Relaxed structures: Fm-3m Al(111) on I41md NbP(001)

5 cells of Al(111) on 3 of NbP(001), with [1-21] along [1-10]; the film is strained by +0.6% and −3.2% in the plane and +1.3% along its normal. The learned potential PET-MAD placed the film on the substrate, for up to three pairs of terminations. DFT then relaxed up to 6 Å on each side of the interface, with the rest of the substrate held and the rest of the film rigid, and the same atoms of each slab alone.

The interface (Al30Nb15P15), relaxed in r2SCAN+rVV10:
60
Lattice="3.3343 3.3343 0 -6.6686 3.3343 0 0 0 40.32" pbc="T T F"
P -1.667 1.659 7.094
P -5.001 4.993 7.094
P -1.667 4.993 7.094
Nb -3.331 3.326 7.977
Nb 0.003 3.326 7.977
Nb -3.331 6.66 7.977
P 0.002 1.66 9.913
P -3.333 4.994 9.913
P 0.002 4.994 9.913
Nb -5 3.328 10.879
Nb -1.666 3.328 10.879
Nb 1.668 3.328 10.879
P 0 0 12.769
P -3.334 3.334 12.769
P 0 3.334 12.769
Nb -1.667 1.667 13.712
Nb 1.667 1.667 13.712
Nb -1.667 5.002 13.712
P -4.998 3.335 15.616
P -1.663 3.334 15.613
P 1.674 3.342 15.614
Nb -3.329 1.666 16.565
Nb 0.01 1.676 16.564
Nb -3.333 5.001 16.555
P -1.637 1.693 18.48
P 1.69 1.704 18.474
P -1.698 4.965 18.469
Nb -3.378 3.297 19.338
Nb -6.629 3.364 19.392
Nb 0.029 3.371 19.392
Al -2.388 4.278 21.591
Al -3.12 1.603 21.675
Al -0.469 2.094 21.709
Al 2.104 2.86 21.718
Al -5.068 3.546 21.688
Al -1.365 5.315 23.935
Al -0.025 0.638 24.016
Al -2.029 2.66 23.97
Al 0.629 3.319 24.013
Al -4.023 4.649 23.979
Al -1.533 1.15 26.32
Al 1.134 1.817 26.32
Al -3.534 3.151 26.32
Al -0.867 3.818 26.32
Al -2.867 5.818 26.32
Al -3.09 1.595 28.647
Al -0.422 2.262 28.647
Al 2.245 2.929 28.647
Al -5.09 3.595 28.647
Al -2.423 4.262 28.647
Al 0.044 0.722 30.968
Al -1.957 2.723 30.968
Al 0.711 3.389 30.968
Al -3.957 4.723 30.968
Al -1.29 5.39 30.968
Al -1.506 1.182 33.307
Al 1.161 1.849 33.307
Al -3.507 3.183 33.307
Al -0.839 3.85 33.307
Al -2.84 5.85 33.307

The strained slab of Fm-3m Al(111) alone (Al30), relaxed in r2SCAN+rVV10:
30
Lattice="3.3343 3.3343 0 -6.6686 3.3343 0 0 0 25.6" pbc="T T F"
Al -0.412 2.192 6.944
Al 2.256 2.859 6.944
Al -5.08 3.526 6.944
Al -2.412 4.193 6.944
Al 0.255 4.859 6.944
Al 0.02 0.671 9.259
Al -1.981 2.671 9.259
Al 0.687 3.338 9.259
Al -3.981 4.672 9.259
Al -1.314 5.339 9.259
Al -1.53 1.138 11.635
Al 1.138 1.805 11.635
Al -3.53 3.139 11.635
Al -0.863 3.806 11.635
Al -2.863 5.806 11.635
Al -3.086 1.583 13.962
Al -0.418 2.25 13.962
Al 2.249 2.917 13.962
Al -5.086 3.583 13.962
Al -2.419 4.25 13.962
Al 0.048 0.71 16.282
Al -1.953 2.711 16.282
Al 0.715 3.377 16.282
Al -3.953 4.711 16.282
Al -1.286 5.378 16.282
Al -1.502 1.17 18.622
Al 1.165 1.837 18.622
Al -3.503 3.171 18.622
Al -0.835 3.838 18.622
Al -2.836 5.838 18.622
